Relaxed point defects in ZnAsNa (P4/nmm)

Each is one defect in a periodic cell, named by the atoms that it adds and removes. Nearby atoms may have rearranged, and its site needn't be the most stable one. Unless it was free, the lattice is the bulk crystal's, which may come from another functional.

One Na vacancy (As32Na31Zn32, charge -1), relaxed in r2SCAN:
95
Lattice="8.2858 8.2858 -7.0527 8.2858 -8.2858 -7.0527 -8.2858 8.2858 -7.0527" pbc="T T T"
Na 7.334 7.335 -18.615
Na 5.194 5.193 -16.573
Na 9.323 5.205 -16.56
Na 5.205 9.323 -16.56
As 3.122 3.122 -15.664
As 7.251 3.109 -15.626
As 11.396 3.11 -15.626
As 7.237 7.237 -15.626
As 3.109 7.251 -15.625
As 3.111 11.396 -15.626
Zn 3.099 1.036 -14.138
Zn 7.249 1.035 -14.099
Zn 11.394 1.037 -14.099
Zn 1.035 3.099 -14.139
Zn 5.167 3.108 -14.09
Zn 9.322 3.117 -14.093
Zn 3.108 5.167 -14.089
Zn 7.232 5.192 -14.095
Zn 1.035 7.248 -14.099
Zn 5.191 7.232 -14.095
Zn 3.117 9.322 -14.093
Zn 1.036 11.394 -14.1
As 1.033 1.034 -12.639
As 5.165 1.033 -12.572
As 9.319 1.034 -12.56
As 13.473 1.034 -12.572
As 1.032 5.165 -12.572
As 9.319 5.188 -12.58
As 1.033 9.319 -12.56
As 5.187 9.319 -12.581
As 1.033 13.474 -12.572
As 5.154 5.155 -12.542
Na 7.256 7.258 -11.663
Na 7.249 -1.052 -11.627
Na 11.389 -1.051 -11.627
Na 3.017 -0.952 -11.563
Na -0.952 3.018 -11.562
Na 3.018 3.019 -11.563
Na 7.249 3.119 -11.628
Na 11.389 3.119 -11.628
Na -1.053 7.249 -11.628
Na 3.118 7.249 -11.628
Na -1.052 11.389 -11.627
Na 3.119 11.39 -11.628
Na 5.168 -3.089 -9.521
Na 9.324 -3.099 -9.529
Na 5.155 1.037 -9.508
Na 9.323 1.037 -9.51
Na -3.089 5.168 -9.521
Na 1.038 5.154 -9.507
Na 5.168 5.168 -9.52
Na 9.325 5.176 -9.529
Na -3.099 9.324 -9.529
Na 1.037 9.323 -9.51
Na 5.176 9.326 -9.529
As 7.24 -5.163 -8.613
As 3.124 -1.048 -8.573
As 7.252 -1.034 -8.573
As -1.048 3.124 -8.573
As 3.125 3.125 -8.573
As 7.253 3.111 -8.573
As -5.163 7.239 -8.612
As 7.24 7.24 -8.612
As -1.034 7.251 -8.574
As 3.111 7.253 -8.573
Zn 7.258 -7.249 -7.085
Zn 1.035 -0.986 -7.117
Zn -0.986 1.036 -7.116
Zn 3.058 1.037 -7.116
Zn 1.036 3.057 -7.117
Zn -7.25 7.258 -7.086
Zn 5.19 -5.177 -7.038
Zn 3.124 -3.093 -7.043
Zn 7.248 -3.118 -7.037
Zn 5.165 -1.053 -7.043
Zn 7.239 1.036 -7.04
Zn -3.094 3.124 -7.043
Zn 5.166 3.125 -7.042
Zn -5.177 5.191 -7.037
Zn -1.053 5.166 -7.042
Zn 3.125 5.167 -7.042
Zn 7.249 5.191 -7.037
Zn -3.118 7.248 -7.038
Zn 1.036 7.239 -7.041
Zn 5.191 7.249 -7.038
As 5.198 -3.131 -5.489
As 1.033 1.034 -5.522
As 5.164 1.034 -5.528
As -3.132 5.198 -5.489
As 1.033 5.165 -5.528
As 5.198 5.199 -5.489
Na 3.095 -1.03 -4.611
Na -1.031 3.095 -4.611
Na 3.096 3.099 -4.61
Na 1.039 1.039 -2.478

One Zn vacancy (As32Na32Zn31, charge -2), relaxed in r2SCAN:
95
Lattice="8.2858 8.2858 -7.0527 8.2858 -8.2858 -7.0527 -8.2858 8.2858 -7.0527" pbc="T T T"
Na 7.264 7.269 -18.698
Na 5.159 5.165 -16.565
Na 9.314 5.172 -16.593
Na 5.193 9.323 -16.579
As 11.395 3.114 -15.651
As 3.109 3.193 -15.664
As 7.245 3.097 -15.631
As 7.247 7.247 -15.632
As 3.111 7.296 -15.64
As 3.11 11.349 -15.64
Zn 3.109 5.185 -14.157
Zn 3.107 13.459 -14.158
Zn 7.256 1.037 -14.051
Zn 11.393 1.036 -14.094
Zn 15.53 1.035 -14.052
Zn 1.16 2.983 -14.106
Zn 5.054 2.982 -14.105
Zn 9.311 3.096 -14.122
Zn 7.21 5.139 -14.105
Zn 11.394 5.175 -14.113
Zn 1.047 7.239 -14.089
Zn 5.169 7.239 -14.089
Zn 9.317 7.245 -14.105
Zn 3.107 9.322 -14.115
Zn 7.246 9.322 -14.097
Zn 1.047 11.403 -14.089
As 9.365 1.034 -12.57
As 13.419 1.033 -12.57
As 1.046 5.17 -12.579
As 5.165 5.17 -12.579
As 9.315 5.171 -12.578
As 1.028 9.32 -12.56
As 5.181 9.32 -12.56
As 1.046 13.47 -12.58
As 0.95 1.035 -12.547
As 5.261 1.035 -12.546
Na 3.105 -0.91 -11.748
Na 3.105 2.979 -11.748
Na 7.234 -1.016 -11.646
Na 11.391 -1.05 -11.631
Na -1.023 3.084 -11.646
Na 7.235 3.085 -11.645
Na 11.392 3.117 -11.631
Na -1.029 7.239 -11.618
Na 3.106 7.226 -11.639
Na 7.24 7.238 -11.618
Na -1.028 11.4 -11.617
Na 3.105 11.416 -11.639
Na 5.193 -3.114 -9.54
Na 9.346 -3.119 -9.512
Na 1.008 1.036 -9.547
Na 5.209 1.037 -9.547
Na 9.312 1.037 -9.526
Na -3.125 5.195 -9.512
Na 1.029 5.191 -9.54
Na 5.19 5.19 -9.54
Na 9.344 5.193 -9.513
Na 1.013 9.323 -9.518
Na 5.203 9.323 -9.518
Na -3.232 9.323 -9.411
As 7.26 -5.189 -8.579
As 3.11 -1.032 -8.598
As 7.259 -1.039 -8.579
As -1.038 3.115 -8.58
As 3.109 3.107 -8.598
As 7.258 3.114 -8.58
As -5.177 7.167 -8.612
As 3.109 7.248 -8.597
As -1.041 7.265 -8.578
As 7.259 7.264 -8.578
Zn 5.19 -5.19 -7.07
Zn 7.291 -3.148 -7.052
Zn 5.184 -1.041 -7.053
Zn 3.107 1.036 -7.052
Zn 1.031 3.112 -7.053
Zn 5.184 3.112 -7.053
Zn -1.076 5.22 -7.052
Zn 3.107 5.183 -7.06
Zn 7.29 5.219 -7.053
Zn 1.025 7.26 -7.069
Zn 5.19 7.26 -7.069
Zn -7.125 7.374 -7.054
Zn -3.232 7.375 -7.053
Zn 7.254 1.036 -7.044
Zn -3.117 3.118 -7.037
As 5.182 -3.115 -5.526
As 1.036 1.034 -5.507
As 5.174 1.034 -5.508
As -3.122 5.184 -5.527
As 1.028 5.182 -5.525
As 5.182 5.182 -5.526
Na 3.106 -1.066 -4.558
Na -1.048 3.115 -4.565
Na 3.106 3.135 -4.558
Na 1.165 1.037 -2.357
